Relaxed crystal structures

NaCu2VSe4 (P-42m), relaxed in r2SCAN:
{"group": "P-42m", "cell": {"a": 5.569, "c": 7.099}, "sites": [["Na", "1a", 0, 0, 0], ["Cu", "2f", 0.5, 0, 0.5], ["V", "1c", 0, 0, 0.5], ["Se", "4n", 0.2406, 0.2406, 0.3091]]}

KAg2TaS4 (I-42m), relaxed in r2SCAN:
{"group": "I-42m", "cell": {"a": 6.733, "c": 8.855}, "sites": [["K", "2a", 0, 0, 0], ["Ta", "2b", 0, 0, 0.5], ["Ag", "4d", 0, 0.5, 0.25], ["S", "8i", 0.1965, 0.1965, 0.352]]}

KCu2TaS4 (Ama2), relaxed in r2SCAN:
{"group": "Ama2", "cell": {"a": 7.467, "b": 18.438, "c": 5.505}, "sites": [["K", "4b", 0.75, 0.1788, 0.75], ["Ta", "4b", 0.25, 0.1108, -0.0002], ["Cu", "4a", 0, 0, 0.0192], ["Cu", "4b", 0.25, 0.1048, 0.5001], ["S", "8c", 0.0014, 0.1059, 0.2447], ["S", "4b", 0.25, 0.0063, 0.7645], ["S", "4b", 0.25, 0.2082, 0.7454]]}

NaAg2TaS4 (P-42m), relaxed in r2SCAN:
{"group": "P-42m", "cell": {"a": 6.033, "c": 7.024}, "sites": [["Na", "1a", 0, 0, 0], ["Ag", "2f", 0.5, 0, 0.5], ["Ta", "1c", 0, 0, 0.5], ["S", "4n", 0.2168, 0.2168, 0.3034]]}

NaAu2TaSe4 (P-42m), relaxed in r2SCAN:
{"group": "P-42m", "cell": {"a": 6.004, "c": 7.305}, "sites": [["Na", "1a", 0, 0, 0], ["Au", "2f", 0.5, 0, 0.5], ["Ta", "1c", 0, 0, 0.5], ["Se", "4n", 0.2308, 0.2308, 0.2954]]}

CsAu2TaSe4 (P2), relaxed in r2SCAN:
{"group": "P2", "cell": {"a": 6.023, "b": 6.021, "c": 7.93, "beta": 109.81}, "sites": [["Cs", "1d", 0.5, 0.75, 0.5], ["Ta", "1a", 0, 0.0255, 0], ["Au", "1a", 0, 0.5271, 0], ["Au", "1c", 0.5, 0.0248, 0], ["Se", "2e", 0.3175, 0.2516, 0.2008], ["Se", "2e", 0.8648, 0.7981, 0.2029]]}

CsAu2TaS4 (P2), relaxed in r2SCAN:
{"group": "P2", "cell": {"a": 5.893, "b": 5.893, "c": 7.602, "beta": 109.36}, "sites": [["Cs", "1d", 0.5, 0.75, 0.5], ["Ta", "1a", 0, 0.0344, 0], ["Au", "1a", 0, 0.5347, 0], ["Au", "1c", 0.5, 0.0364, 0], ["S", "2e", 0.3059, 0.2551, 0.1948], ["S", "2e", 0.8634, 0.8121, 0.1961]]}

RbAu2TaSe4 (P2), relaxed in r2SCAN:
{"group": "P2", "cell": {"a": 6.004, "b": 6.003, "c": 7.569, "beta": 110.71}, "sites": [["Rb", "1d", 0.5, 0.75, 0.5], ["Ta", "1a", 0, 0.0241, 0], ["Au", "1a", 0, 0.5263, 0], ["Au", "1c", 0.5, 0.0248, 0], ["Se", "2e", 0.3226, 0.2505, 0.2129], ["Se", "2e", 0.8692, 0.7964, 0.2146]]}

CsAu2TaTe4 (P2), relaxed in r2SCAN:
{"group": "P2", "cell": {"a": 6.232, "b": 6.23, "c": 8.6, "beta": 110.3}, "sites": [["Cs", "1d", 0.5, 0.75, 0.5], ["Ta", "1a", 0, 0.0085, 0], ["Au", "1a", 0, 0.5124, 0], ["Au", "1c", 0.5, 0.0087, 0], ["Te", "2e", 0.3349, 0.247, 0.2012], ["Te", "2e", 0.8592, 0.7703, 0.2035]]}

RbAu2TaTe4 (P2), relaxed in r2SCAN:
{"group": "P2", "cell": {"a": 6.215, "b": 6.215, "c": 8.249, "beta": 111.33}, "sites": [["Rb", "1d", 0.5, 0.75, 0.5], ["Ta", "1a", 0, 0.0067, 0], ["Au", "1a", 0, 0.5115, 0], ["Au", "1c", 0.5, 0.0082, 0], ["Te", "2e", 0.3408, 0.2455, 0.2121], ["Te", "2e", 0.8644, 0.7683, 0.2143]]}
